Relaxed structures: R-3m Ba2NF(10-14) on Fm-3m Xe(100)

5 cells of Ba2NF(10-14) on 8 of Xe(100), with [3-2-1-1] along [011]; the film is strained by −2.6% and −3.4% in the plane and +2.3% along its normal. The learned potential PET-MAD placed the film on the substrate, for up to three pairs of terminations. DFT then relaxed up to 6 Å on each side of the interface, with the rest of the substrate held and the rest of the film rigid, and the same atoms of each slab alone.

The interface (80 Ba, 40 F, 40 N and 48 Xe atoms), relaxed in r2SCAN+rVV10:
208
Lattice="8.6563 0 0 0 17.3126 0 0 0 53.76" pbc="T T F"
Xe 2.141 2.17 7.025
Xe 6.469 2.17 7.025
Xe 2.141 6.498 7.025
Xe 6.469 6.498 7.025
Xe 2.141 10.826 7.025
Xe 6.469 10.826 7.025
Xe 2.141 15.155 7.025
Xe 6.469 15.155 7.025
Xe 4.317 4.323 10.184
Xe 8.645 4.323 10.184
Xe 4.317 8.651 10.184
Xe 8.645 8.651 10.184
Xe 4.317 12.979 10.184
Xe 8.645 12.979 10.184
Xe 4.317 17.308 10.184
Xe 8.645 17.308 10.184
Xe 2.164 2.164 13.303
Xe 6.492 2.164 13.303
Xe 2.164 6.492 13.303
Xe 6.492 6.492 13.303
Xe 2.164 10.82 13.303
Xe 6.492 10.82 13.303
Xe 2.164 15.149 13.303
Xe 6.492 15.149 13.303
Xe 0 0 16.364
Xe 4.328 0 16.364
Xe 0 4.328 16.364
Xe 4.328 4.328 16.364
Xe 0 8.656 16.364
Xe 4.328 8.656 16.364
Xe 0 12.985 16.364
Xe 4.328 12.985 16.364
Xe 2.135 6.475 19.445
Xe 2.173 15.174 19.443
Xe 2.095 2.155 19.467
Xe 6.473 2.158 19.451
Xe 6.483 6.482 19.468
Xe 6.572 10.817 19.481
Xe 2.248 10.86 19.486
Xe 6.51 15.127 19.48
Xe 4.249 17.307 22.426
Xe 4.218 4.313 22.548
Xe 4.394 8.617 22.514
Xe 0.152 13.053 22.527
Xe 0.069 8.632 22.583
Xe 8.576 0.051 22.695
Xe 4.461 12.96 22.746
Xe 8.548 4.366 22.815
Ba 5.923 3.413 26.073
Ba 7.678 6.869 26.139
Ba 0.741 10.335 26.138
Ba 2.471 13.788 26.145
Ba 4.224 17.244 26.183
Ba 1.024 1.536 26.397
Ba 2.737 5.008 26.407
Ba 4.48 8.467 26.425
Ba 6.211 11.928 26.421
Ba 7.939 15.385 26.413
F 6.938 0.78 26.468
F 8.632 4.195 26.479
F 1.727 7.684 26.471
F 3.457 11.134 26.472
F 5.187 14.584 26.477
N 3.589 2.424 26.589
N 5.311 5.878 26.579
N 7.04 9.343 26.6
N 0.115 12.807 26.612
N 1.851 16.269 26.596
F 7.863 6.767 28.948
F 0.939 10.236 28.977
F 2.67 13.696 28.975
F 4.397 17.16 28.974
N 0.879 1.608 29.108
Ba 3.461 2.492 29.142
F 6.128 3.312 29.082
N 2.603 5.08 29.087
Ba 5.193 5.938 29.138
N 4.342 8.533 29.129
N 6.068 11.995 29.113
N 7.792 15.465 29.095
Ba 1.721 16.334 29.149
Ba 7.05 0.696 29.196
Ba 0.118 4.145 29.2
Ba 1.855 7.614 29.21
Ba 6.928 9.404 29.155
Ba 3.586 11.072 29.208
Ba 0 12.871 29.155
Ba 5.316 14.534 29.212
Ba 0.824 1.675 31.989
Ba 2.555 5.138 31.989
Ba 4.287 8.601 31.989
Ba 6.018 12.063 31.989
Ba 7.749 15.526 31.989
N 6.943 0.709 32.141
F 3.497 2.433 32.116
Ba 6.198 3.184 32.088
N 0.018 4.171 32.141
F 5.229 5.896 32.116
Ba 7.929 6.647 32.088
N 1.749 7.633 32.141
F 6.96 9.358 32.116
Ba 1.004 10.11 32.088
N 3.48 11.096 32.141
F 0.035 12.821 32.116
Ba 2.735 13.572 32.088
N 5.211 14.559 32.141
F 1.766 16.283 32.116
Ba 4.467 17.035 32.088
Ba 6.91 0.797 34.877
Ba 8.641 4.259 34.877
Ba 1.716 7.722 34.877
Ba 3.447 11.184 34.877
Ba 5.179 14.647 34.877
F 0.927 1.554 35.004
Ba 3.628 2.306 34.976
N 6.104 3.292 35.028
F 2.658 5.017 35.004
Ba 5.359 5.768 34.976
N 7.835 6.755 35.028
F 4.389 8.479 35.004
Ba 7.09 9.231 34.976
N 0.91 10.217 35.028
F 6.121 11.942 35.004
Ba 0.165 12.693 34.976
N 2.641 13.68 35.028
F 7.852 15.404 35.004
Ba 1.896 16.156 34.976
N 4.372 17.142 35.028
Ba 6.071 3.38 37.764
Ba 7.802 6.843 37.764
Ba 0.877 10.305 37.764
Ba 2.608 13.768 37.764
Ba 4.34 17.23 37.764
F 7.013 0.675 37.892
Ba 1.057 1.427 37.864
N 3.533 2.413 37.916
F 0.088 4.138 37.892
Ba 2.788 4.889 37.864
N 5.265 5.876 37.916
F 1.819 7.6 37.892
Ba 4.52 8.352 37.864
N 6.996 9.338 37.916
F 3.55 11.063 37.892
Ba 6.251 11.814 37.864
N 0.071 12.801 37.916
F 5.282 14.525 37.892
Ba 7.982 15.277 37.864
N 1.802 16.263 37.916
Ba 3.501 2.501 40.652
Ba 5.232 5.964 40.652
Ba 6.963 9.426 40.652
Ba 0.038 12.889 40.652
Ba 1.769 16.351 40.652
Ba 7.143 0.548 40.751
N 0.963 1.534 40.804
F 6.174 3.259 40.78
Ba 0.218 4.01 40.751
N 2.694 4.997 40.804
F 7.905 6.721 40.78
Ba 1.95 7.473 40.751
N 4.426 8.459 40.804
F 0.98 10.184 40.78
Ba 3.681 10.935 40.751
N 6.157 11.922 40.804
F 2.711 13.646 40.78
Ba 5.412 14.398 40.751
N 7.888 15.384 40.804
F 4.443 17.109 40.78
Ba 0.958 1.514 43.555
Ba 2.689 4.976 43.555
Ba 4.421 8.439 43.555
Ba 6.152 11.901 43.555
Ba 7.883 15.364 43.555
N 7.13 0.599 43.75
Ba 6.319 3.166 43.713
N 0.205 4.062 43.75
Ba 8.051 6.628 43.713
N 1.936 7.524 43.75
Ba 1.126 10.091 43.713
N 3.667 10.987 43.75
Ba 2.857 13.553 43.713
N 5.399 14.449 43.75
Ba 4.588 17.016 43.713
F 3.624 2.351 43.881
F 5.356 5.814 43.881
F 7.087 9.276 43.881
F 0.162 12.739 43.881
F 1.893 16.201 43.881
N 6.216 3.204 46.278
N 7.947 6.666 46.278
N 1.022 10.129 46.278
N 2.753 13.591 46.278
N 4.485 17.054 46.278
Ba 7.067 0.633 46.389
F 1.152 1.414 46.434
Ba 0.142 4.096 46.389
F 2.883 4.877 46.434
Ba 1.873 7.558 46.389
F 4.614 8.339 46.434
Ba 3.605 11.021 46.389
F 6.346 11.802 46.434
Ba 5.336 14.483 46.389
F 8.077 15.264 46.434
Ba 3.864 2.211 46.713
Ba 5.596 5.674 46.713
Ba 7.327 9.136 46.713
Ba 0.402 12.599 46.713
Ba 2.133 16.061 46.713

The strained slab of R-3m Ba2NF(10-14) alone (80 Ba, 40 F and 40 N atoms), relaxed in r2SCAN+rVV10:
160
Lattice="8.6563 0 0 0 17.3126 0 0 0 34.56" pbc="T T F"
Ba 5.979 3.386 7.007
Ba 7.708 6.849 7.004
Ba 0.784 10.311 7.007
Ba 2.515 13.774 7.006
Ba 4.246 17.237 7.005
Ba 1.054 1.52 7.291
Ba 2.787 4.982 7.288
Ba 4.517 8.446 7.291
Ba 6.249 11.908 7.291
Ba 7.98 15.37 7.291
F 6.954 0.732 7.369
F 0.03 4.197 7.368
F 1.76 7.657 7.368
F 3.492 11.121 7.369
F 5.223 14.583 7.368
N 3.614 2.404 7.476
N 5.345 5.866 7.475
N 7.077 9.329 7.476
N 0.152 12.791 7.476
N 1.883 16.253 7.476
F 6.189 3.282 9.834
F 7.919 6.744 9.839
F 0.994 10.207 9.837
F 2.725 13.669 9.839
F 4.457 17.132 9.836
N 0.933 1.583 10.005
Ba 3.522 2.453 10.02
N 2.664 5.045 10.007
Ba 5.253 5.915 10.02
N 4.395 8.509 10.004
Ba 6.984 9.378 10.02
N 6.126 11.971 10.005
Ba 0.059 12.841 10.021
N 7.858 15.434 10.006
Ba 1.79 16.303 10.021
Ba 7.109 0.659 10.095
Ba 0.185 4.122 10.094
Ba 1.915 7.583 10.093
Ba 3.646 11.047 10.094
Ba 5.378 14.509 10.094
Ba 0.918 1.635 12.869
Ba 2.649 5.098 12.869
Ba 4.381 8.56 12.869
Ba 6.112 12.023 12.869
Ba 7.843 15.486 12.869
N 7.037 0.669 13.021
F 3.591 2.393 12.997
Ba 6.292 3.144 12.968
N 0.112 4.131 13.021
F 5.323 5.856 12.997
Ba 8.023 6.607 12.968
N 1.843 7.593 13.021
F 7.054 9.318 12.997
Ba 1.098 10.07 12.968
N 3.574 11.056 13.021
F 0.129 12.781 12.997
Ba 2.83 13.532 12.968
N 5.306 14.519 13.021
F 1.86 16.243 12.997
Ba 4.561 16.995 12.968
Ba 7.004 0.757 15.757
Ba 0.079 4.219 15.757
Ba 1.81 7.682 15.757
Ba 3.542 11.144 15.757
Ba 5.273 14.607 15.757
F 1.021 1.514 15.884
Ba 3.722 2.266 15.856
N 6.198 3.252 15.909
F 2.752 4.977 15.884
Ba 5.453 5.728 15.856
N 7.929 6.715 15.909
F 4.484 8.439 15.884
Ba 7.184 9.191 15.856
N 1.004 10.177 15.909
F 6.215 11.902 15.884
Ba 0.259 12.653 15.856
N 2.735 13.64 15.909
F 7.946 15.364 15.884
Ba 1.99 16.116 15.856
N 4.466 17.102 15.909
Ba 6.165 3.34 18.645
Ba 7.896 6.803 18.645
Ba 0.971 10.265 18.645
Ba 2.703 13.728 18.645
Ba 4.434 17.19 18.645
Ba 1.151 1.387 18.744
Ba 2.883 4.849 18.744
Ba 4.614 8.312 18.744
Ba 6.345 11.774 18.744
Ba 8.076 15.237 18.744
F 7.107 0.635 18.772
N 3.627 2.373 18.797
F 0.182 4.098 18.772
N 5.359 5.836 18.797
F 1.913 7.56 18.772
N 7.09 9.298 18.797
F 3.645 11.023 18.772
N 0.165 12.761 18.797
F 5.376 14.485 18.772
N 1.896 16.223 18.797
Ba 3.595 2.461 21.533
Ba 5.326 5.924 21.533
Ba 7.057 9.386 21.533
Ba 0.132 12.849 21.533
Ba 1.863 16.311 21.533
Ba 7.237 0.508 21.632
Ba 0.312 3.97 21.632
Ba 2.044 7.433 21.632
Ba 3.775 10.895 21.632
Ba 5.506 14.358 21.632
N 1.057 1.494 21.684
F 6.268 3.219 21.66
N 2.788 4.957 21.684
F 7.999 6.681 21.66
N 4.52 8.419 21.684
F 1.074 10.144 21.66
N 6.251 11.882 21.684
F 2.805 13.606 21.66
N 7.982 15.344 21.684
F 4.537 17.069 21.66
Ba 1.052 1.474 24.435
Ba 2.784 4.936 24.435
Ba 4.515 8.399 24.435
Ba 6.246 11.861 24.435
Ba 7.977 15.324 24.435
N 7.224 0.559 24.63
Ba 6.414 3.126 24.594
N 0.299 4.022 24.63
Ba 8.145 6.588 24.594
N 2.03 7.484 24.63
Ba 1.22 10.05 24.594
N 3.761 10.947 24.63
Ba 2.951 13.513 24.594
N 5.493 14.409 24.63
Ba 4.682 16.976 24.594
F 3.719 2.311 24.761
F 5.45 5.774 24.761
F 7.181 9.236 24.761
F 0.256 12.699 24.761
F 1.987 16.161 24.761
N 6.31 3.163 27.158
N 8.041 6.626 27.158
N 1.116 10.088 27.158
N 2.848 13.551 27.158
N 4.579 17.014 27.158
Ba 7.161 0.593 27.269
F 1.246 1.374 27.314
Ba 0.236 4.056 27.269
F 2.977 4.837 27.314
Ba 1.968 7.518 27.269
F 4.709 8.299 27.314
Ba 3.699 10.981 27.269
F 6.44 11.762 27.314
Ba 5.43 14.443 27.269
F 8.171 15.224 27.314
Ba 3.959 2.171 27.593
Ba 5.69 5.634 27.593
Ba 7.421 9.096 27.593
Ba 0.496 12.559 27.593
Ba 2.227 16.021 27.593
